Relaxed structures from a DFT study of a Si vacancy near the interface of SiO2 on Si(110)

They can include metastable forms and reference structures, such as a clean host or a free molecule. Learned potentials proposed many of the starting structures, and made any amorphous part.

A periodic cell (H6O73Si151, charge -1, net moment 1 μB), relaxed in r2SCAN:
230
Lattice="10.8886 0 0 0 11.5491 0 -0.1241 0.8352 31.0585" pbc="T T T"
Si 1.56 4.091 0.55
Si 1.543 0.314 0.639
Si 7.97 2.161 0.644
Si 2.909 6.041 0.71
Si 8.002 6.085 0.651
Si 1.48 7.894 0.698
Si 2.769 9.866 0.728
Si 6.668 0.212 0.849
Si 2.95 2.199 0.798
Si 8.108 9.927 0.828
Si 6.72 4.135 0.897
Si 6.726 8.036 0.874
Si 9.546 2.198 2.447
Si 0.058 0.297 2.518
Si 0.074 4.113 2.452
Si 9.56 6.035 2.463
Si 0.04 7.95 2.577
Si 9.588 9.904 2.64
Si 4.119 6.032 2.732
Si 4.044 9.88 2.712
Si 5.4 0.245 2.786
Si 4.105 2.205 2.821
Si 5.458 4.116 2.847
Si 5.433 7.988 2.798
Si 1.349 0.279 4.53
Si 8.235 2.193 4.468
Si 1.337 4.121 4.495
Si 8.238 6.033 4.48
Si 6.872 0.263 4.603
Si 2.71 6.031 4.6
Si 1.352 7.953 4.557
Si 6.879 7.965 4.626
Si 2.685 9.891 4.596
Si 8.246 9.891 4.591
Si 2.692 2.205 4.654
Si 6.885 4.114 4.683
Si 9.561 2.186 6.422
Si 9.555 6.041 6.439
Si 0.038 0.278 6.487
Si 5.464 0.271 6.497
Si 4.106 2.207 6.545
Si 0.026 4.118 6.455
Si 4.111 6.023 6.517
Si 0.045 7.939 6.513
Si 5.464 7.961 6.515
Si 4.094 9.893 6.489
Si 9.584 9.884 6.531
Si 5.496 4.114 6.614
Si 8.185 2.187 8.334
Si 1.413 0.305 8.422
Si 6.804 0.268 8.421
Si 1.396 4.117 8.399
Si 8.184 6.047 8.357
Si 1.432 7.918 8.439
Si 6.802 7.96 8.443
Si 2.721 9.886 8.41
Si 8.16 9.888 8.407
Si 2.817 2.232 8.507
Si 2.843 5.983 8.503
Si 6.859 4.114 8.566
Si -0.021 0.28 10.302
Si 9.481 2.196 10.282
Si 10.845 4.133 10.277
Si 9.487 6.069 10.301
Si 0 7.961 10.312
Si 4.047 9.877 10.337
Si 9.533 9.892 10.312
Si 5.403 11.791 10.325
Si 4.253 2.296 10.428
Si 4.282 5.91 10.449
Si 5.424 7.969 10.365
Si 5.992 4.069 10.832
Si 7.84 2.333 11.997
Si 7.881 5.914 12.04
Si 2.697 2.201 12.205
Si 1.326 4.126 12.192
Si 2.717 6.037 12.212
Si 1.334 7.96 12.248
Si 8.157 9.897 12.223
Si 1.324 11.831 12.225
Si 6.785 11.798 12.206
Si 6.805 7.991 12.26
Si 2.674 9.895 12.263
Si 9.329 2.27 13.927
Si 9.334 6.019 13.962
Si 4.037 2.174 14.118
Si 10.771 4.132 14.057
Si 4.056 6.074 14.131
Si 10.778 7.926 14.126
Si 9.485 9.899 14.144
Si 5.396 11.815 14.119
Si 10.762 11.885 14.086
Si 5.335 4.109 14.155
Si 5.398 7.997 14.181
Si 4.01 9.903 14.207
Si 1.383 4.109 15.9
Si 8.034 6.05 15.924
Si 2.708 2.172 16.044
Si 8.166 2.213 15.959
Si 6.741 4.1 16.023
Si 2.658 6.062 16.009
Si 8.047 9.908 16.022
Si 1.231 11.877 16.046
Si 6.75 11.859 16.034
Si 1.223 7.953 16.099
Si 2.579 9.906 16.118
Si 6.673 7.988 16.169
Si 0.128 4.199 17.822
Si 9.452 5.941 17.757
Si 9.585 2.337 17.871
Si 3.978 5.979 17.945
Si 9.371 9.967 17.93
Si 4.068 2.184 17.981
Si 5.41 4.11 17.983
Si 10.63 7.963 17.97
Si 5.404 11.793 17.965
Si 10.787 11.832 18.008
Si 5.231 7.941 18.122
Si 3.918 9.978 18.108
O 8.52 2.763 19.07
O 8.521 5.521 19.069
H 3.186 2.193 19.188
O 0.959 4.343 19.264
O 3.075 5.929 19.326
O 8.48 10.09 19.325
O 6.352 11.689 19.318
O 6.309 4.136 19.384
O 0.814 11.628 19.372
O 3.077 10.287 19.515
O 6.025 7.682 19.574
Si 7.903 4.143 19.659
Si 1.858 5.329 20.189
Si 7.38 10.844 20.227
Si 0.234 7.924 20.25
Si 1.715 10.668 20.32
O 0.998 9.277 20.726
O 0.992 6.57 20.762
H 9.798 7.94 20.903
Si 6.066 8.186 21.1
O 6.63 9.702 21.1
O 8.286 4.124 21.212
O 8.046 11.89 21.271
O 2.429 4.506 21.454
O 1.915 11.458 21.712
O 4.591 8.228 21.788
O 6.939 7.204 22.08
O 4.904 3.988 22.331
O 3.064 2.097 22.361
Si 3.31 3.689 22.504
Si 8.707 4.605 22.673
Si 7.668 0.84 22.76
O 6.574 2.021 22.751
O 9.163 6.166 22.758
Si 2.05 0.969 22.92
O 9.94 3.728 23.218
Si 6.053 3.426 23.34
Si 8.077 7.271 23.252
O 0.676 1.684 23.402
Si 4.426 8.34 23.393
O 8.39 8.866 23.417
O 8.996 1.292 23.539
O 7.339 4.391 23.541
O 6.994 11.175 23.558
O 3.178 9.269 23.778
Si 10.184 2.298 23.942
O 2.91 4.05 24.046
O 4.119 6.862 24.004
O 5.798 8.935 24.036
Si 7.213 9.719 24.176
O 2.651 11.77 24.233
H 0.357 9.195 24.683
O 0.77 10.061 24.663
O 5.331 3.282 24.795
O 7.84 6.848 24.824
Si 2.371 10.265 24.769
Si 3.884 3.794 25.326
Si 3.607 6.694 25.535
O 10.117 2.54 25.553
O 2.004 6.956 25.631
O 7.607 9.924 25.732
O 10.297 7.171 25.923
O 9.087 4.89 26.126
O 3.993 5.224 26.091
Si 8.817 6.485 26.069
O 3.273 2.668 26.295
O 2.884 10.036 26.297
H 6.706 12.254 26.294
O 4.364 7.838 26.378
Si 9.48 3.442 26.738
Si 0.817 7.033 26.723
Si 6.799 10.879 26.781
O 5.335 10.263 26.969
Si 4.085 9.275 27.074
O 8.15 2.803 27.416
O 8.138 7.045 27.422
O 1.4 1.295 27.591
Si 2.677 2.269 27.732
O 0.891 5.751 27.675
O 1.047 8.297 27.69
O 10.507 3.576 27.989
O 7.521 10.846 28.227
O 9.899 12.014 28.369
O 2.207 3.625 28.492
O 9.727 9.409 28.519
O 3.774 1.48 28.627
Si 0.822 4.452 28.612
O 3.878 8.901 28.639
O 7.393 4.957 28.709
Si 7.474 3.359 28.784
Si 7.431 6.555 28.787
Si 0.576 12.112 28.772
O 5.953 2.839 28.864
O 5.922 7.144 28.866
Si 0.402 9.168 28.873
O 1.152 10.604 28.935
Si 8.967 10.79 28.899
Si 4.783 8 29.647
Si 4.834 2.05 29.709
O 8.331 2.924 30.1
O 8.315 6.983 30.089
O 0.715 1.325 30.196
O 0.597 4.853 30.163
O 0.529 8.491 30.331
O 3.791 7 30.449
O 8.878 10.873 30.503
O 5.564 0.888 30.56
H 3.572 10.703 30.633
O 4.033 3.027 30.716
O 5.552 8.997 30.655
H 5.613 5.027 30.842

A periodic cell (H6O73Si151, charge -1, net moment 1 μB), relaxed in r2SCAN:
230
Lattice="10.8886 0 0 0 11.5491 0 -0.1241 0.8352 31.0585" pbc="T T T"
Si 1.523 4.095 0.555
Si 1.507 0.323 0.656
Si 7.931 2.165 0.664
Si 2.873 6.044 0.715
Si 7.96 6.089 0.677
Si 1.442 7.896 0.713
Si 2.726 9.871 0.749
Si 2.918 2.206 0.801
Si 8.07 9.93 0.838
Si 6.628 0.214 0.861
Si 6.682 4.138 0.932
Si 6.683 8.042 0.89
Si 0.018 0.307 2.535
Si 9.502 2.208 2.477
Si 0.035 4.119 2.461
Si 9.518 6.04 2.493
Si -0.001 7.955 2.592
Si 4.078 6.036 2.739
Si 3.994 9.888 2.737
Si 9.549 9.912 2.651
Si 5.354 0.253 2.797
Si 4.063 2.216 2.828
Si 5.385 7.995 2.812
Si 5.42 4.123 2.889
Si 8.19 2.206 4.507
Si 1.29 4.13 4.506
Si 8.194 6.039 4.516
Si 1.297 0.294 4.554
Si 6.827 0.276 4.612
Si 2.667 6.039 4.603
Si 1.3 7.958 4.578
Si 6.837 7.972 4.635
Si 2.634 9.9 4.624
Si 8.192 9.902 4.59
Si 2.65 2.217 4.66
Si 6.838 4.124 4.741
Si 5.432 0.285 6.511
Si 10.857 0.287 6.505
Si 4.073 2.216 6.543
Si 9.491 2.21 6.484
Si 10.855 4.13 6.461
Si 4.076 6.036 6.511
Si 9.486 6.042 6.497
Si 5.434 7.969 6.527
Si 10.859 7.96 6.524
Si 4.07 9.902 6.5
Si 9.515 9.899 6.53
Si 5.458 4.126 6.696
Si 1.368 0.277 8.413
Si 6.774 0.287 8.437
Si 2.72 2.215 8.449
Si 8.128 2.219 8.433
Si 1.35 4.128 8.382
Si 2.732 6.036 8.433
Si 1.372 7.97 8.426
Si 2.728 9.898 8.433
Si 8.117 9.899 8.423
Si 8.129 6.038 8.45
Si 6.771 7.964 8.459
Si 6.759 4.127 8.737
Si 9.512 2.2 10.329
Si -0.036 4.14 10.283
Si -0.024 7.984 10.319
Si 9.501 9.898 10.317
Si -0.032 11.813 10.308
Si 5.422 0.29 10.36
Si 4.056 2.216 10.39
Si 4.074 6.035 10.383
Si 9.502 6.069 10.355
Si 5.434 7.963 10.396
Si 4.088 9.898 10.362
Si 5.407 4.115 10.844
Si 2.617 2.16 12.224
Si 8.112 2.329 12.204
Si 1.323 4.135 12.2
Si 8.084 5.863 12.217
Si 2.639 6.095 12.218
Si 1.314 8.019 12.248
Si 8.148 9.894 12.235
Si 1.304 11.784 12.233
Si 6.845 11.873 12.227
Si 6.858 7.912 12.275
Si 2.711 9.903 12.27
Si 5.434 4.116 13.55
Si 4.093 2.211 14.025
Si 4.111 6.057 14.031
Si 9.53 2.195 14.06
Si -0.033 4.137 14.114
Si 9.508 6.085 14.063
Si 5.432 11.84 14.101
Si -0.02 7.993 14.175
Si 5.438 7.987 14.163
Si 4.077 9.908 14.196
Si 9.492 9.896 14.166
Si -0.028 11.809 14.156
Si 6.773 4.106 15.64
Si 1.495 4.108 15.898
Si 8.069 6.045 15.918
Si 2.754 6.057 15.948
Si 2.815 2.18 15.988
Si 8.197 2.228 15.973
Si 8.065 9.913 16.037
Si 6.783 11.871 16.021
Si 1.348 7.976 16.095
Si 2.714 9.904 16.148
Si 1.37 11.853 16.055
Si 6.704 7.983 16.165
Si 5.505 4.115 17.689
Si 9.523 5.933 17.729
Si 0.2 4.195 17.778
Si 4.169 2.207 17.914
Si 9.65 2.347 17.871
Si 4.064 5.96 17.873
Si 10.697 7.962 17.917
Si 9.438 9.975 17.914
Si -0.02 11.839 17.977
Si 5.478 11.801 17.974
Si 5.281 7.929 18.132
Si 4.005 9.982 18.151
O 6.513 4.139 19.007
H 3.298 2.333 19.123
O 8.732 5.535 19.137
O 8.744 2.776 19.194
O 0.985 4.336 19.243
O 3.194 5.784 19.263
O 8.586 10.102 19.337
O 6.466 11.715 19.3
O 0.863 11.65 19.365
O 3.127 10.304 19.532
Si 8.007 4.162 19.61
O 6.066 7.628 19.581
Si 1.937 5.295 20.138
Si 0.299 7.903 20.2
Si 7.456 10.838 20.222
Si 1.745 10.673 20.312
O 1.139 6.591 20.683
O 1.017 9.28 20.678
H 9.877 7.858 20.878
Si 6.098 8.173 21.093
O 6.673 9.685 21.052
O 8.061 4.197 21.211
O 8.09 11.864 21.304
O 2.456 4.483 21.431
O 1.909 11.438 21.724
O 4.622 8.235 21.781
O 6.954 7.197 22.09
O 4.915 3.947 22.331
O 3.058 2.075 22.359
Si 3.316 3.665 22.494
Si 8.633 4.582 22.654
Si 7.675 0.799 22.787
O 6.594 1.993 22.777
O 9.148 6.125 22.781
Si 2.035 0.959 22.924
O 9.861 3.646 23.108
Si 8.084 7.255 23.265
O 0.662 1.681 23.397
Si 6.045 3.39 23.363
Si 4.437 8.332 23.386
O 8.406 8.851 23.427
O 6.963 11.133 23.549
O 8.991 1.213 23.607
O 7.319 4.364 23.599
O 3.202 9.281 23.766
Si 10.156 2.276 23.926
O 2.899 4.04 24.028
O 4.093 6.859 23.992
O 5.812 8.89 24.053
Si 7.217 9.691 24.186
O 2.63 11.768 24.244
H 0.375 9.155 24.627
O 0.773 10.027 24.64
O 5.298 3.241 24.804
O 7.828 6.851 24.839
Si 2.369 10.253 24.759
Si 3.855 3.78 25.319
O 10.101 2.583 25.528
Si 3.587 6.688 25.526
O 1.984 6.96 25.633
O 7.613 9.917 25.739
O 10.278 7.179 25.942
O 9.064 4.903 26.147
O 3.97 5.214 26.075
Si 8.798 6.496 26.091
O 3.224 2.669 26.293
O 2.872 10.022 26.29
H 6.694 12.244 26.287
O 4.349 7.822 26.377
Si 9.462 3.452 26.738
Si 0.802 7.041 26.733
Si 6.788 10.869 26.777
O 5.326 10.246 26.952
Si 4.074 9.262 27.066
O 8.138 2.807 27.429
O 8.116 7.053 27.445
O 1.371 1.296 27.608
Si 2.648 2.272 27.737
O 0.879 5.757 27.683
O 1.033 8.302 27.704
O 10.494 3.577 27.985
O 7.496 10.842 28.23
O 9.87 12.014 28.384
O 2.187 3.626 28.504
O 9.705 9.409 28.529
O 3.755 1.486 28.623
Si 0.803 4.456 28.616
O 3.862 8.902 28.634
O 7.375 4.959 28.727
Si 7.458 3.361 28.798
Si 7.407 6.557 28.807
Si 0.547 12.115 28.788
O 5.937 2.842 28.877
O 5.896 7.14 28.884
Si 0.38 9.17 28.885
Si 8.939 10.787 28.908
O 1.126 10.608 28.953
Si 4.808 2.054 29.712
Si 4.753 8.001 29.653
O 8.305 2.93 30.123
O 8.281 6.985 30.117
O 0.681 1.329 30.212
O 0.566 4.855 30.165
O 0.5 8.492 30.343
O 3.751 7.008 30.451
O 8.839 10.868 30.512
O 5.531 0.89 30.568
O 4 3.027 30.719
O 5.516 8.999 30.666
H 3.536 10.706 30.658
H 5.561 5.033 30.889

A periodic cell (H6O73Si151, charge -1, net moment 1 μB), relaxed in r2SCAN:
230
Lattice="10.8886 0 0 0 11.5491 0 -0.1241 0.8352 31.0585" pbc="T T T"
Si 1.546 4.073 0.548
Si 1.529 0.291 0.633
Si 7.955 2.134 0.631
Si 7.984 6.058 0.649
Si 2.893 6.021 0.704
Si 1.462 7.872 0.693
Si 2.753 9.841 0.726
Si 6.651 0.183 0.836
Si 2.934 2.176 0.787
Si 8.095 9.9 0.822
Si 6.701 4.107 0.872
Si 6.711 8.01 0.873
Si 9.531 2.165 2.433
Si 0.056 4.083 2.448
Si 0.04 0.261 2.508
Si 9.54 6.005 2.467
Si 0.021 7.919 2.573
Si 9.568 9.871 2.638
Si 4.102 6.003 2.725
Si 4.027 9.844 2.71
Si 5.383 0.21 2.775
Si 4.088 2.172 2.807
Si 5.438 4.085 2.817
Si 5.418 7.956 2.797
Si 8.218 2.153 4.45
Si 1.332 0.234 4.517
Si 1.319 4.087 4.49
Si 8.22 5.998 4.49
Si 6.853 0.223 4.594
Si 2.668 2.165 4.634
Si 6.868 4.076 4.643
Si 2.691 5.998 4.593
Si 1.328 7.914 4.558
Si 6.857 7.927 4.629
Si 2.668 9.848 4.595
Si 8.225 9.849 4.588
Si 9.553 2.139 6.396
Si 0.005 4.082 6.449
Si 0.013 0.22 6.467
Si 5.444 0.225 6.489
Si 4.082 2.159 6.517
Si 5.467 4.07 6.549
Si 4.092 5.986 6.509
Si 9.524 5.996 6.467
Si 0.028 7.888 6.523
Si 5.449 7.921 6.523
Si 4.07 9.847 6.495
Si 9.561 9.831 6.527
Si 8.177 2.139 8.298
Si 1.369 0.242 8.408
Si 2.745 2.168 8.445
Si 1.371 4.085 8.395
Si 8.155 5.991 8.403
Si 2.703 9.832 8.426
Si 8.152 9.843 8.413
Si 6.794 11.771 8.407
Si 6.822 4.044 8.48
Si 2.839 5.934 8.507
Si 1.407 7.866 8.462
Si 6.79 7.914 8.453
Si 9.466 2.191 10.253
Si 10.838 4.119 10.288
Si -0.031 7.916 10.344
Si 4.047 9.801 10.348
Si 9.523 9.868 10.323
Si 5.393 11.716 10.309
Si -0.038 11.812 10.309
Si 4.131 2.15 10.359
Si 9.434 6.018 10.382
Si 5.446 7.893 10.396
Si 4.28 5.841 10.465
Si 5.802 3.834 10.623
Si 7.803 2.403 11.931
Si 2.697 2.204 12.23
Si 1.328 4.13 12.201
Si 2.734 6.028 12.242
Si 8.148 9.92 12.23
Si 1.318 11.839 12.231
Si 6.769 11.84 12.193
Si 7.964 5.925 12.278
Si 1.347 7.959 12.258
Si 6.814 7.984 12.306
Si 2.674 9.9 12.27
Si 9.302 2.348 13.909
Si 5.507 4.227 14.015
Si 10.745 0.394 14.079
Si 4.12 2.296 14.094
Si 10.794 4.176 14.083
Si 9.443 6.12 14.088
Si 9.491 9.947 14.149
Si 5.397 11.88 14.115
Si 4.088 6.093 14.159
Si -0.041 8.01 14.178
Si 5.391 8.043 14.203
Si 4.019 9.958 14.214
Si 1.412 4.149 15.916
Si 2.762 2.232 16.015
Si 8.167 2.276 15.956
Si 6.74 4.163 16.009
Si 2.676 6.111 16.02
Si 8.055 6.101 15.987
Si 8.057 9.957 16.03
Si 6.765 11.91 16.026
Si 1.252 11.953 16.031
Si 1.274 8.024 16.141
Si 2.605 9.981 16.132
Si 6.684 8.038 16.182
Si 0.149 4.242 17.83
Si 9.475 5.989 17.804
Si 9.601 2.385 17.864
Si 9.393 10.014 17.932
Si 4.094 2.237 17.975
Si 5.431 4.167 17.978
Si 3.991 6.025 17.954
Si 10.654 8.014 17.987
Si 5.432 11.849 17.968
Si 10.809 11.882 18
Si 5.239 7.991 18.125
Si 3.945 10.041 18.115
O 8.536 2.803 19.066
O 8.588 5.56 19.144
H 3.193 2.238 19.169
O 0.978 4.379 19.273
O 3.092 5.972 19.339
O 8.51 10.137 19.333
O 6.386 11.738 19.317
O 6.339 4.199 19.375
O 0.831 11.665 19.367
O 3.104 10.344 19.523
O 6.035 7.723 19.574
Si 7.926 4.177 19.677
Si 1.875 5.367 20.198
Si 7.401 10.883 20.23
Si 0.255 7.967 20.266
Si 1.734 10.711 20.319
O 1.032 9.316 20.732
O 1.008 6.608 20.773
H 9.826 7.99 20.93
Si 6.077 8.223 21.1
O 6.645 9.738 21.096
O 8.272 4.113 21.238
O 8.06 11.921 21.285
O 2.445 4.54 21.461
O 1.925 11.497 21.715
O 4.602 8.264 21.79
O 6.945 7.235 22.078
O 4.917 4.013 22.346
O 3.077 2.126 22.373
Si 3.321 3.719 22.511
Si 8.707 4.615 22.688
Si 7.675 0.86 22.775
O 6.572 2.032 22.772
O 9.159 6.178 22.759
Si 2.062 0.998 22.928
O 9.949 3.75 23.233
Si 8.079 7.287 23.253
O 0.686 1.708 23.409
Si 6.057 3.441 23.358
Si 4.433 8.361 23.396
O 8.399 8.88 23.43
O 9.002 1.314 23.552
O 7.346 4.4 23.567
O 7.007 11.189 23.57
O 3.183 9.289 23.784
Si 10.193 2.317 23.95
O 4.12 6.879 23.999
O 5.804 8.951 24.045
O 2.912 4.077 24.052
Si 7.219 9.733 24.187
O 2.659 11.792 24.239
H 0.366 9.214 24.646
O 0.774 10.082 24.662
O 5.327 3.294 24.81
O 7.834 6.858 24.824
Si 2.374 10.286 24.771
Si 3.88 3.809 25.333
Si 3.602 6.705 25.528
O 10.129 2.55 25.562
O 1.996 6.957 25.619
O 7.605 9.935 25.746
O 10.289 7.167 25.925
O 9.073 4.891 26.127
O 3.992 5.24 26.096
Si 8.807 6.486 26.069
H 6.695 0.71 26.314
O 3.257 2.682 26.294
O 2.879 10.054 26.302
O 4.352 7.851 26.374
Si 9.472 3.446 26.739
Si 0.813 7.028 26.716
Si 6.791 10.882 26.795
O 5.328 10.264 26.984
Si 4.074 9.282 27.078
O 8.141 2.795 27.406
O 8.125 7.04 27.424
O 1.385 1.29 27.585
Si 2.662 2.266 27.726
O 0.892 5.745 27.668
O 1.047 8.29 27.685
O 10.488 3.582 27.997
O 7.509 10.841 28.242
O 9.887 12.003 28.369
O 2.192 3.614 28.499
O 9.72 9.398 28.51
O 3.76 1.468 28.613
Si 0.812 4.451 28.611
O 3.864 8.893 28.641
O 7.381 4.943 28.704
Si 7.462 3.345 28.774
Si 7.418 6.542 28.784
Si 0.566 12.102 28.765
O 5.941 2.823 28.855
O 5.908 7.13 28.864
Si 0.395 9.158 28.866
O 1.143 10.595 28.93
Si 8.96 10.776 28.901
Si 4.766 7.983 29.643
Si 4.821 2.032 29.696
O 8.317 2.9 30.089
O 8.301 6.965 30.089
O 0.705 1.31 30.191
O 0.585 4.852 30.161
O 0.516 8.478 30.324
O 3.773 6.981 30.442
O 5.549 0.866 30.546
O 8.88 10.847 30.507
H 3.56 10.677 30.633
O 4.019 3.005 30.708
O 5.533 8.975 30.66
H 5.606 5.001 30.807

A periodic cell (H6O73Si151, charge -1, net moment 1 μB), relaxed in r2SCAN:
230
Lattice="10.8886 0 0 0 11.5491 0 -0.1241 0.8352 31.0585" pbc="T T T"
Si 1.552 4.081 0.549
Si 1.55 0.308 0.645
Si 7.975 2.149 0.648
Si 2.901 6.031 0.705
Si 8 6.08 0.678
Si 1.476 7.888 0.694
Si 2.769 9.856 0.743
Si 6.662 0.205 0.848
Si 2.949 2.195 0.797
Si 8.106 9.922 0.828
Si 6.721 4.124 0.878
Si 6.723 8.029 0.893
Si 0.06 0.28 2.524
Si 9.547 2.183 2.46
Si 0.069 4.103 2.455
Si 9.555 6.027 2.506
Si 0.037 7.942 2.576
Si 9.582 9.893 2.644
Si 4.114 6.024 2.724
Si 4.039 9.865 2.734
Si 5.392 0.235 2.787
Si 4.101 2.197 2.816
Si 5.455 4.108 2.817
Si 5.432 7.975 2.821
Si 1.347 0.259 4.542
Si 8.238 2.173 4.484
Si 1.331 4.111 4.496
Si 8.245 6.022 4.548
Si 6.867 0.248 4.601
Si 2.687 2.191 4.648
Si 6.888 4.102 4.64
Si 2.703 6.025 4.588
Si 1.338 7.941 4.561
Si 2.688 9.869 4.626
Si 8.23 9.876 4.588
Si 6.877 7.946 4.655
Si 0.025 0.24 6.495
Si 5.475 0.248 6.504
Si 4.116 2.18 6.522
Si 9.557 2.17 6.454
Si 0.012 4.109 6.453
Si 5.491 4.106 6.534
Si 4.11 6.022 6.494
Si 0.013 7.938 6.509
Si 4.113 9.863 6.52
Si 9.552 9.869 6.526
Si 9.537 6.022 6.557
Si 5.493 7.935 6.566
Si 1.41 0.227 8.422
Si 6.819 0.246 8.429
Si 2.747 2.171 8.424
Si 8.176 2.175 8.378
Si 1.4 4.098 8.365
Si 2.764 6.029 8.422
Si 1.391 7.942 8.421
Si 8.175 9.865 8.439
Si 6.836 4.114 8.461
Si 6.841 7.922 8.514
Si 2.788 9.84 8.471
Si 8.227 6.018 8.577
Si 4.088 2.175 10.35
Si 9.551 2.186 10.287
Si 0.021 4.122 10.266
Si 0.004 7.916 10.334
Si 9.541 9.854 10.35
Si -0.001 11.79 10.318
Si 5.442 11.793 10.341
Si 5.458 4.102 10.362
Si 4.123 6.038 10.358
Si 4.168 9.815 10.415
Si 5.597 7.88 10.519
Si 9.54 5.994 10.614
Si 2.691 2.193 12.239
Si 8.155 2.18 12.193
Si 1.344 4.123 12.198
Si 2.709 6.051 12.239
Si 1.36 7.99 12.248
Si 1.355 11.811 12.243
Si 6.798 11.797 12.244
Si 6.803 4.092 12.274
Si 2.73 9.895 12.284
Si 8.153 9.873 12.26
Si 7.025 7.814 12.505
Si 9.065 6.258 13.45
Si 10.685 4.294 13.96
Si 4.06 2.188 14.129
Si 9.532 2.245 14.073
Si 4.086 6.09 14.144
Si 10.733 7.945 14.058
Si 5.398 4.121 14.154
Si 5.426 8.019 14.234
Si 4.038 9.915 14.239
Si 9.509 9.948 14.16
Si 5.414 11.832 14.154
Si -0.019 11.861 14.16
Si 8.068 6.098 15.7
Si 1.338 4.17 15.815
Si 2.691 2.221 16.018
Si 8.192 2.232 15.993
Si 6.787 4.146 16.033
Si 2.662 6.077 16.003
Si 8.06 9.922 16.028
Si 1.2 7.946 16.054
Si 2.601 9.887 16.142
Si 1.301 11.872 16.102
Si 6.776 11.877 16.056
Si 6.701 7.987 16.211
Si 9.451 5.958 17.595
Si 0.129 4.225 17.765
Si 9.603 2.358 17.894
Si 3.985 5.996 17.943
Si 10.621 7.967 17.932
Si 9.386 9.991 17.927
Si 4.066 2.221 17.954
Si 5.427 4.133 17.971
Si 5.395 11.81 17.965
Si 10.808 11.852 18.03
Si 3.932 9.967 18.133
Si 5.258 7.942 18.152
O 8.425 5.537 18.836
O 8.562 2.796 19.11
H 3.19 2.24 19.166
O 0.964 4.383 19.202
O 3.096 5.938 19.334
O 8.478 10.109 19.313
O 6.34 11.709 19.324
O 6.306 4.122 19.387
O 0.821 11.651 19.404
O 3.081 10.293 19.531
Si 7.908 4.201 19.597
O 6.029 7.661 19.611
Si 1.856 5.337 20.164
Si 0.222 7.917 20.217
Si 7.379 10.859 20.218
Si 1.713 10.666 20.332
O 0.988 6.573 20.743
O 0.98 9.274 20.698
H 9.782 7.926 20.861
O 8.348 4.339 21.128
Si 6.071 8.201 21.122
O 6.638 9.715 21.096
O 8.054 11.899 21.262
O 2.394 4.486 21.427
O 1.908 11.432 21.741
O 4.595 8.264 21.806
O 6.941 7.234 22.119
O 4.881 4 22.289
O 3.056 2.09 22.353
Si 3.292 3.686 22.478
Si 8.717 4.678 22.637
Si 7.664 0.866 22.741
O 6.589 2.065 22.696
O 9.186 6.229 22.819
Si 2.037 0.972 22.925
O 9.915 3.744 23.169
Si 6.048 3.462 23.289
Si 8.075 7.316 23.292
O 0.664 1.707 23.383
Si 4.423 8.373 23.409
O 8.379 8.913 23.448
O 8.986 1.309 23.532
O 7.327 4.44 23.464
O 6.965 11.219 23.546
O 3.164 9.29 23.793
Si 10.17 2.327 23.915
O 2.906 4.056 24.023
O 4.123 6.889 24.009
O 5.785 8.979 24.063
Si 7.196 9.773 24.188
O 2.629 11.792 24.254
H 0.355 9.204 24.689
O 0.763 10.073 24.704
O 5.34 3.312 24.752
Si 2.363 10.283 24.791
O 7.82 6.887 24.859
Si 3.89 3.804 25.297
O 10.109 2.579 25.525
Si 3.605 6.705 25.535
O 2 6.962 25.628
O 7.599 9.999 25.738
O 10.294 7.186 25.929
O 9.07 4.912 26.129
O 3.991 5.228 26.072
Si 8.812 6.508 26.088
H 6.638 0.746 26.335
O 3.292 2.673 26.272
O 2.896 10.055 26.314
O 4.355 7.841 26.394
Si 9.478 3.462 26.727
Si 0.816 7.048 26.723
Si 6.781 10.918 26.807
O 5.342 10.253 27.013
Si 4.083 9.276 27.095
O 8.158 2.813 27.417
O 8.153 7.063 27.453
O 1.413 1.306 27.586
Si 2.692 2.283 27.711
O 0.888 5.774 27.685
O 1.052 8.316 27.684
O 10.517 3.587 27.968
O 7.527 10.89 28.239
O 9.912 12.035 28.378
O 2.219 3.641 28.465
O 9.731 9.432 28.514
O 3.79 1.496 28.608
Si 0.83 4.46 28.601
O 7.428 4.963 28.73
O 3.873 8.891 28.658
Si 7.492 3.363 28.792
Si 7.447 6.562 28.813
Si 0.592 12.125 28.771
O 5.966 2.857 28.875
O 5.933 7.141 28.887
Si 0.405 9.183 28.868
O 1.162 10.615 28.934
Si 8.975 10.812 28.904
Si 4.839 2.061 29.703
Si 4.781 7.987 29.661
O 8.345 2.909 30.106
O 8.325 6.993 30.119
O 0.736 1.331 30.197
O 0.601 4.839 30.156
O 0.528 8.501 30.324
O 3.788 6.977 30.447
O 8.885 10.877 30.51
O 5.561 0.893 30.556
O 4.025 3.03 30.709
O 5.537 8.981 30.684
H 3.583 10.696 30.656
H 5.635 5.018 30.806
